Relaxed structures: Fm-3m NaF(100) on C2/m In2Ge2O7(010)

6 cells of NaF(100) on 2 of In2Ge2O7(010), with [03-1] along [101]; the film is strained by +3.8% and +0.4% in the plane and −0.5% along its normal. The learned potential PET-MAD placed the film on the substrate, for up to three pairs of terminations. DFT then relaxed up to 6 Å on each side of the interface, with the rest of the substrate held and the rest of the film rigid, and the same atoms of each slab alone.

The interface (48 F, 20 Ge, 20 In, 48 Na and 70 O atoms), relaxed in r2SCAN+rVV10:
206
Lattice="3.5105 6.5385 0 -6.3665 6.5385 0 0 0 53.76" pbc="T T F"
O 0.713 1.855 7.341
O -2.145 4.686 7.337
O -0.715 8.393 7.341
O -3.573 11.225 7.337
In -0.715 3.272 7.552
In -2.143 9.811 7.552
O -3.897 6.54 8.421
O 1.042 6.54 8.421
Ge -3.05 5.064 8.805
Ge 1.888 5.064 8.805
Ge -4.744 8.017 8.806
Ge 0.195 8.017 8.806
O -1.941 2.545 9.101
O 0.513 3.999 9.103
O -3.369 9.083 9.101
O -0.915 10.538 9.103
O 0.666 1.473 10.288
O -2.095 5.066 10.287
O -0.762 8.011 10.288
O -3.523 11.605 10.287
In -0.714 3.271 10.702
In -2.143 9.809 10.702
In -0.001 0.001 11.646
In -1.429 6.539 11.646
O -1.387 1.701 11.93
O -0.042 4.838 11.931
O -2.815 8.24 11.93
O -1.47 11.377 11.931
O -3.183 3.269 13.365
O 1.755 3.269 13.365
Ge -3.974 4.805 13.365
Ge 0.964 4.805 13.365
O -2.644 5.948 13.365
O 2.294 5.948 13.365
O -5.15 7.129 13.365
O -0.212 7.129 13.365
Ge -3.82 8.272 13.365
Ge 1.118 8.272 13.365
O -1.421 1.696 14.829
O -0.007 4.842 14.829
O -2.849 8.235 14.829
O -1.435 11.38 14.829
In 0 0 15.07
In -1.428 6.539 15.07
In -0.714 3.269 16.065
In -2.142 9.808 16.065
O 0.707 1.573 16.306
O -2.135 4.966 16.306
O -0.721 8.111 16.306
O -3.563 11.504 16.306
O -1.93 2.679 17.77
O 0.502 3.86 17.77
Ge -3.106 5.003 17.77
Ge 1.832 5.003 17.77
O -3.897 6.538 17.77
O 1.041 6.539 17.77
Ge -4.688 8.074 17.77
Ge 0.25 8.074 17.77
O -3.358 9.217 17.77
O -0.926 10.398 17.77
O 0.707 1.573 19.233
O -2.135 4.966 19.233
O -0.721 8.111 19.233
O -3.563 11.504 19.233
In -0.714 3.269 19.474
In -2.142 9.808 19.474
In 0 0 20.469
In -1.428 6.539 20.469
O -1.421 1.696 20.71
O -0.007 4.842 20.71
O -2.849 8.235 20.71
O -1.435 11.38 20.71
O -3.183 3.269 22.174
O 1.755 3.269 22.174
Ge -3.974 4.805 22.174
Ge 0.964 4.805 22.174
O -2.644 5.948 22.174
O 2.294 5.948 22.174
O -5.15 7.129 22.174
O -0.212 7.129 22.174
Ge -3.82 8.272 22.174
Ge 1.118 8.272 22.174
O -1.386 1.703 23.61
O -0.027 4.839 23.618
O -2.829 8.236 23.618
O -1.469 11.373 23.61
In -1.429 6.537 23.873
In 3.51 6.537 23.896
In -0.678 3.272 24.847
In -2.176 9.802 24.847
O 0.706 1.508 25.209
O -2.122 5.069 25.201
O -0.734 8.002 25.201
O -3.561 11.562 25.208
O -1.917 2.555 26.413
O -0.941 10.519 26.415
O 0.498 3.981 26.528
O -3.355 9.092 26.525
Ge 0.252 7.976 26.649
Ge 1.92 5.02 26.736
Ge -3.104 5.091 26.652
Ge -4.772 8.046 26.735
O -3.967 6.54 27.069
O 1.127 6.534 27.065
In -0.811 3.254 28.052
O -2.245 4.739 28.129
O -0.609 8.324 28.126
In -2.045 9.808 28.052
O 0.634 1.782 28.173
O -3.488 11.281 28.175
F -1.256 3.215 30.163
F -1.608 9.832 30.164
Na -3.013 5.004 30.288
Na 0.15 8.04 30.286
Na 0.206 1.469 30.449
Na -3.074 11.573 30.455
Na 0.3 5.027 30.583
F -4.698 6.383 30.621
F -1.432 6.523 30.647
F 1.832 6.66 30.623
Na -3.167 8.018 30.577
F -4.616 9.792 30.63
Na -1.508 3.229 32.728
F -3.113 4.814 32.696
F 0.249 8.23 32.697
Na -1.357 9.814 32.727
F 0.069 1.613 32.788
F 0.151 4.888 32.813
Na -4.722 6.47 32.813
Na -1.432 6.523 32.82
Na 1.857 6.574 32.814
F -3.017 8.156 32.811
Na -4.616 9.79 32.821
F -2.934 11.43 32.789
F -1.539 3.246 35.038
Na -3.128 4.868 35.029
Na 0.262 8.176 35.03
F -1.326 9.799 35.038
Na 0.058 1.617 35.057
Na 0.156 4.883 35.066
F -4.715 6.509 35.062
F -1.432 6.523 35.064
F 1.851 6.536 35.063
Na -3.023 8.16 35.065
F -4.616 9.791 35.078
Na -2.924 11.426 35.057
F 0.05 1.619 37.329
Na -1.541 3.253 37.329
F -3.133 4.888 37.329
F 0.159 4.888 37.329
Na -4.725 6.523 37.329
Na -1.432 6.523 37.329
Na 1.86 6.523 37.329
F -3.024 8.157 37.329
F 0.268 8.157 37.329
Na -4.615 9.792 37.329
Na -1.323 9.792 37.329
F -2.915 11.427 37.329
Na 0.05 1.619 39.591
F -1.541 3.253 39.591
Na -3.133 4.888 39.591
Na 0.159 4.888 39.591
F -4.725 6.523 39.591
F -1.432 6.523 39.591
F 1.86 6.523 39.591
Na -3.024 8.157 39.591
Na 0.268 8.157 39.591
F -4.615 9.792 39.591
F -1.323 9.792 39.591
Na -2.915 11.427 39.591
F 0.05 1.619 41.853
Na -1.541 3.253 41.853
F -3.133 4.888 41.853
F 0.159 4.888 41.853
Na -4.725 6.523 41.853
Na -1.432 6.523 41.853
Na 1.86 6.523 41.853
F -3.024 8.157 41.853
F 0.268 8.157 41.853
Na -4.615 9.792 41.853
Na -1.323 9.792 41.853
F -2.915 11.427 41.853
Na 0.057 1.623 44.132
F -1.535 3.256 44.128
Na -3.126 4.892 44.132
Na 0.166 4.892 44.132
F -4.718 6.525 44.128
F -1.426 6.525 44.128
F 1.867 6.525 44.128
Na -3.017 8.161 44.132
Na 0.275 8.161 44.132
F -4.609 9.794 44.128
F -1.317 9.794 44.128
Na -2.908 11.43 44.132
F 0.052 1.617 46.425
Na -1.54 3.251 46.393
F -3.131 4.886 46.425
F 0.161 4.886 46.425
Na -4.724 6.52 46.393
Na -1.431 6.52 46.393
Na 1.861 6.52 46.393
F -3.022 8.155 46.425
F 0.27 8.155 46.425
Na -4.615 9.789 46.393
Na -1.322 9.789 46.393
F -2.913 11.425 46.425

The strained slab of Fm-3m NaF(100) alone (48 F and 48 Na atoms), relaxed in r2SCAN+rVV10:
96
Lattice="3.5105 6.5385 0 -6.3665 6.5385 0 0 0 30.24" pbc="T T F"
F -4.727 6.516 7.148
F -1.433 6.519 7.148
F 1.859 6.52 7.147
F -4.615 9.789 7.149
F -1.324 9.784 7.149
Na 0.048 1.614 7.179
F -1.542 3.25 7.152
Na -3.135 4.88 7.179
Na 0.16 4.884 7.18
Na -3.025 8.15 7.182
Na 0.265 8.151 7.181
Na -2.92 11.416 7.183
F 0.05 1.617 9.447
Na -1.544 3.249 9.445
F -3.136 4.884 9.448
F 0.16 4.886 9.448
Na -4.729 6.516 9.442
Na -1.435 6.516 9.443
Na 1.857 6.518 9.443
F -3.025 8.152 9.449
F 0.267 8.155 9.448
Na -4.623 9.781 9.448
Na -1.328 9.787 9.444
F -2.917 11.423 9.449
Na 0.052 1.619 11.724
F -1.54 3.254 11.721
Na -3.135 4.886 11.723
Na 0.158 4.888 11.723
F -4.725 6.524 11.723
F -1.432 6.522 11.723
F 1.861 6.523 11.723
Na -3.023 8.156 11.723
Na 0.268 8.157 11.723
F -4.614 9.791 11.724
F -1.323 9.791 11.723
Na -2.917 11.426 11.723
F 0.05 1.62 13.997
Na -1.541 3.255 13.997
F -3.133 4.89 13.997
F 0.159 4.89 13.997
Na -4.725 6.524 13.997
Na -1.432 6.524 13.997
Na 1.86 6.524 13.997
F -3.024 8.159 13.997
F 0.268 8.159 13.997
Na -4.615 9.793 13.997
Na -1.323 9.793 13.997
F -2.915 11.428 13.997
Na 0.05 1.62 16.259
F -1.541 3.255 16.259
Na -3.133 4.89 16.259
Na 0.159 4.89 16.259
F -4.725 6.524 16.259
F -1.432 6.524 16.259
F 1.86 6.524 16.259
Na -3.024 8.159 16.259
Na 0.268 8.159 16.259
F -4.615 9.793 16.259
F -1.323 9.793 16.259
Na -2.915 11.428 16.259
F 0.05 1.62 18.521
Na -1.541 3.255 18.521
F -3.133 4.89 18.521
F 0.159 4.89 18.521
Na -4.725 6.524 18.521
Na -1.432 6.524 18.521
Na 1.86 6.524 18.521
F -3.024 8.159 18.521
F 0.268 8.159 18.521
Na -4.615 9.793 18.521
Na -1.323 9.793 18.521
F -2.915 11.428 18.521
Na 0.057 1.624 20.8
F -1.535 3.257 20.796
Na -3.126 4.893 20.8
Na 0.166 4.893 20.8
F -4.718 6.527 20.796
F -1.426 6.527 20.796
F 1.867 6.527 20.796
Na -3.017 8.162 20.8
Na 0.275 8.162 20.8
F -4.609 9.796 20.796
F -1.317 9.796 20.796
Na -2.908 11.432 20.8
F 0.052 1.618 23.093
Na -1.54 3.252 23.061
F -3.131 4.888 23.093
F 0.161 4.888 23.093
Na -4.724 6.521 23.061
Na -1.431 6.521 23.061
Na 1.861 6.521 23.061
F -3.022 8.157 23.093
F 0.271 8.157 23.093
Na -4.615 9.791 23.061
Na -1.322 9.791 23.061
F -2.913 11.426 23.093
